Relaxed crystal structures

CaSO4 (P21/c), relaxed in r2SCAN:
{"group": "P2_1/n", "cell": {"a": 6.682, "b": 6.893, "c": 6.357, "beta": 103.33}, "sites": [["Ca", "4e", 0.281, 0.1555, 0.0962], ["S", "4e", 0.3035, 0.1619, 0.6138], ["O", "4e", 0.252, 0.0095, 0.4464], ["O", "4e", 0.3795, 0.3322, 0.5101], ["O", "4e", 0.4675, 0.1011, 0.8005], ["O", "4e", 0.1254, 0.2096, 0.7039]]}

CaSO4 (I41/amd), relaxed in r2SCAN:
{"group": "I4_1/amd", "origin": 2, "cell": {"a": 7, "c": 6.06}, "sites": [["Ca", "4a", 0, 0.75, 0.125], ["S", "4b", 0, 0.25, 0.375], ["O", "16h", 0, 0.0812, 0.2279]]}

CaS2O7 (C2), relaxed in r2SCAN:
{"group": "C2", "cell": {"a": 6.982, "b": 8.607, "c": 5.002, "beta": 100.91}, "sites": [["Ca", "2a", 0, 0.343, 0], ["S", "4c", 0.1894, -0.0012, 0.4216], ["O", "2b", 0, 0.9103, 0.5], ["O", "4c", 0.3232, 0.0155, 0.679], ["O", "4c", 0.1215, 0.145, 0.2966], ["O", "4c", 0.25, 0.888, 0.2374]]}

CaSO4 (Cmce), relaxed in r2SCAN:
{"group": "Cmce", "cell": {"a": 6.993, "b": 14.016, "c": 6.112}, "sites": [["Ca", "8f", 0, 0.1263, 0.3843], ["S", "8f", 0, 0.1229, 0.8858], ["O", "8f", 0, 0.0426, 0.7293], ["O", "8f", 0, 0.2115, 0.7534], ["O", "16g", 0.169, 0.1202, 0.0315]]}

CaSO4 (Pnma), relaxed in r2SCAN:
{"group": "Pnma", "cell": {"a": 7.812, "b": 5.299, "c": 6.826}, "sites": [["Ca", "4c", 0.1923, 0.25, 0.1784], ["S", "4c", 0.053, 0.25, 0.6772], ["O", "4c", 0.8885, 0.25, 0.575], ["O", "4c", 0.1992, 0.25, 0.5401], ["O", "8d", 0.0638, 0.0208, 0.8029]]}

CaSO4 (P21/c), relaxed in r2SCAN:
{"group": "P2_1/c", "cell": {"a": 5.497, "b": 7.862, "c": 8.299, "beta": 127.24}, "sites": [["Ca", "4e", -0.0002, 0.189, 0.3238], ["S", "4e", 0.4084, 0.5415, 0.6802], ["O", "4e", 0.2562, 0.0698, 0.6724], ["O", "4e", 0.2577, 0.689, 0.5413], ["O", "4e", 0.2707, 0.5289, 0.7882], ["O", "4e", 0.3657, 0.1153, 0.0699]]}
